Relaxed structures from a DFT study of the aqueous equilibrium [Hg(H2O)6]²⁺ + C2O4²⁻ ⇌ [Hg(C2O4)(H2O)3] + 3 H2O; ligand, in any protonation state: oxalate

They can include metastable forms and fragments. Learned potentials proposed many of the starting structures.

A dissolved species (2 C, 8 H, 1 Hg and 8 O atoms, singlet), relaxed in B3LYP-D4 in a continuum of water:
19
pbc="F F F"
Hg 0.073 -0.009 -0.207
O -0.605 2.411 3.276
C -0.514 1.572 2.367
O 0.148 1.741 1.289
C -1.268 0.196 2.557
O -1.185 -0.66 1.615
O -1.898 0.026 3.612
O -1.625 1.075 -1.699
O 2.16 -1.246 0.445
O -0.464 -1.935 -1.585
O 1.56 0.704 -1.966
H -0.011 -2.719 -1.23
H -2.178 0.372 -2.077
H 1.357 1.62 -2.219
H 1.971 -1.733 1.263
H -2.23 1.586 -1.137
H -0.075 -1.801 -2.465
H 2.319 -1.936 -0.22
H 2.466 0.735 -1.616

A dissolved species (2 C, 6 H, 1 Hg and 7 O atoms, singlet), relaxed in B3LYP-D4 in a continuum of water:
16
pbc="F F F"
Hg -0.26 0.052 0.189
O 0.313 -2.004 -0.602
C 0.313 -2.118 -1.876
O 0.608 -3.153 -2.487
C -0.09 -0.848 -2.723
O -0.381 0.221 -2.084
O -0.101 -0.953 -3.956
O -2.16 0.8 1.36
O 0.69 2.264 0.452
O 0.613 -0.455 2.387
H -1.899 1.079 2.255
H -2.515 1.602 0.939
H 1.449 2.365 -0.147
H 1.061 2.361 1.345
H 1.362 0.134 2.578
H 0.996 -1.348 2.369

A dissolved species (2 C, 2 H, 1 Hg and 5 O atoms, singlet), relaxed in B3LYP-D4 in a continuum of water:
10
pbc="F F F"
Hg -1.493 -1.602 0.393
O -0.515 1.246 -0.351
C 0.421 0.485 -0.142
O 0.367 -0.761 0.182
C 1.872 1.029 -0.268
O 2.859 0.356 -0.084
O 1.926 2.307 -0.597
O -3.292 -2.423 0.578
H 1.017 2.659 -0.698
H -3.163 -3.296 0.987

A dissolved species (2 C, 4 H, 1 Hg and 6 O atoms, singlet), relaxed in B3LYP-D4 in a continuum of water:
13
pbc="F F F"
Hg 0.521 0.829 1.347
O -0.139 -0.237 -0.299
C 0.739 -0.718 -1.104
O 1.96 -0.631 -1.03
C 0.123 -1.497 -2.302
O 1.028 -1.99 -3.13
O -1.066 -1.642 -2.468
O 1.295 1.85 2.888
O -2.1 0.926 1.896
H 1.925 -1.755 -2.81
H 0.553 2.045 3.486
H -2.266 1.699 2.458
H -2.572 1.121 1.07

A dissolved species with 12 outer waters (2 C, 30 H, 1 Hg and 19 O atoms, singlet), relaxed in B3LYP-D4 in a continuum of water:
52
pbc="F F F"
Hg -1.739 0.987 0.799
O -1.988 -1.175 0.036
C -1.487 -1.416 -1.1
O -1.371 -2.558 -1.589
C -0.987 -0.184 -1.936
O -1.152 0.962 -1.434
O -0.444 -0.39 -3.046
O -3.36 1.988 2.031
O -0.265 2.899 1.003
O -0.593 0.008 2.732
H -3.221 1.625 2.95
H -3.099 2.95 2.06
H 0.348 2.945 0.215
H 0.325 2.651 1.757
H 0.202 0.582 2.861
H -0.259 -0.89 2.485
O -1.077 -4.244 0.584
H -1.253 -3.73 -0.241
H -0.551 -5.006 0.298
O 1.436 1.823 2.86
H 2.171 1.638 2.221
H 1.838 2.211 3.651
O -2.369 4.475 1.804
H -2.163 4.956 2.619
H -1.514 4.085 1.506
O 2.093 -1.734 -2.53
H 1.374 -1.16 -2.855
H 1.721 -2.633 -2.678
O -2.733 0.719 4.315
H -1.904 0.38 3.901
H -2.442 1.266 5.061
O -0.537 -2.317 -5.065
H -0.551 -1.64 -4.351
H 0.031 -1.94 -5.753
O 0.415 -2.409 1.942
H -0.127 -3.114 1.498
H 0.991 -2.871 2.569
O 1.622 2.972 -0.91
H 1.484 2.523 -1.777
H 2.252 2.403 -0.416
O 3.062 1.262 0.782
H 2.599 0.422 0.499
H 4.008 1.058 0.813
O 1.573 -0.777 0.017
H 1.228 -1.441 0.653
H 1.781 -1.244 -0.824
O 1.255 1.803 -3.416
H 0.64 1.035 -3.362
H 2.079 1.437 -3.773
O 0.52 -4 -3.068
H 0.265 -3.61 -3.932
H -0.129 -3.58 -2.466

A dissolved species with 12 outer waters (2 C, 26 H, 1 Hg and 17 O atoms, singlet), relaxed in B3LYP-D4 in a continuum of water:
46
pbc="F F F"
Hg 0.37 -0.307 0.488
O 1.305 2.165 2.158
C 2.018 2.011 1.164
O 1.887 1.132 0.243
C 3.249 2.911 0.962
O 4.28 2.654 1.573
O 3.133 3.918 0.148
O -1.165 -1.634 0.693
H 2.193 3.989 -0.316
H -0.83 -2.46 1.118
O -0.905 3.635 1.125
H -1.406 4.284 1.644
H -0.27 3.223 1.743
O 4.274 0.048 2.719
H 4.317 0.966 2.373
H 4.091 0.15 3.665
O 0.123 1.928 -2.502
H -0.293 2.184 -3.339
H -0.624 1.758 -1.873
O 2.449 -1.684 1.516
H 3.064 -1.053 1.96
H 2.114 -2.256 2.223
O -0.186 -4.082 1.539
H -0.304 -4.502 0.651
H -0.769 -4.577 2.132
O -1.296 -2.506 -1.888
H -2.2 -2.284 -2.207
H -1.298 -2.194 -0.945
O -3.464 -0.457 0.089
H -4.11 -0.389 0.807
H -2.698 -0.983 0.448
O -1.621 1.526 -0.515
H -2.381 0.953 -0.27
H -1.559 2.251 0.142
O -0.491 -4.993 -1.053
H -1.181 -5.662 -1.175
H -0.856 -4.167 -1.458
O -3.896 -1.603 -2.383
H -4.574 -2.293 -2.338
H -3.882 -1.198 -1.483
O 0.878 4.128 -0.956
H 0.686 3.375 -1.567
H 0.194 4.058 -0.249
O 0.898 -0.768 -2.133
H 0.1 -1.33 -2.251
H 0.637 0.134 -2.419

A dissolved species with 12 outer waters (2 C, 32 H, 1 Hg and 20 O atoms, singlet), relaxed in B3LYP-D4 in a continuum of water:
55
pbc="F F F"
Hg 0.372 -0.525 0.527
O 0.486 -0.341 -1.846
C -0.562 -0.715 -2.457
O -0.79 -0.555 -3.67
C -1.661 -1.443 -1.605
O -1.612 -1.313 -0.344
O -2.522 -2.109 -2.212
O 2.759 -0.553 0.863
O 0.792 -2.865 1.231
O 0.584 1.892 0.63
O -0.292 -0.227 2.845
H 3.076 0.368 0.696
H 2.797 -0.73 1.834
H -0.082 -3.298 1.397
H 1.214 -2.76 2.101
H 0.227 2.209 1.493
H 1.544 2.109 0.575
H -1.08 -0.816 3.011
H -0.607 0.704 2.928
O 2.261 1.677 -2.466
H 1.647 0.919 -2.323
H 1.666 2.415 -2.717
O -0.978 2.441 2.782
H -1.7 2.803 2.203
H -0.844 3.086 3.492
O -2.823 3.307 0.971
H -2.984 4.262 0.997
H -2.357 3.144 0.113
O -1.366 2.52 -1.212
H -0.933 2.963 -1.974
H -0.615 2.266 -0.631
O 0.217 3.445 -3.317
H 0.076 2.845 -4.095
H 0.308 4.339 -3.68
O -0.019 1.542 -5.228
H -0.244 0.757 -4.667
H -0.754 1.621 -5.854
O -2.389 -1.859 3.179
H -2.518 -2.166 4.089
H -2.18 -2.673 2.655
O 3.532 -2.334 -1.137
H 4.383 -2.72 -0.882
H 3.301 -1.733 -0.395
O -1.683 -3.989 1.609
H -2.286 -4.054 0.819
H -1.701 -4.862 2.028
O 2.19 -1.301 3.417
H 1.316 -0.846 3.432
H 2.616 -1.096 4.262
O -3.393 -4.069 -0.497
H -3.137 -3.36 -1.141
H -3.362 -4.894 -1.005
O 3.216 1.989 0.019
H 2.966 1.944 -0.947
H 3.927 2.641 0.103
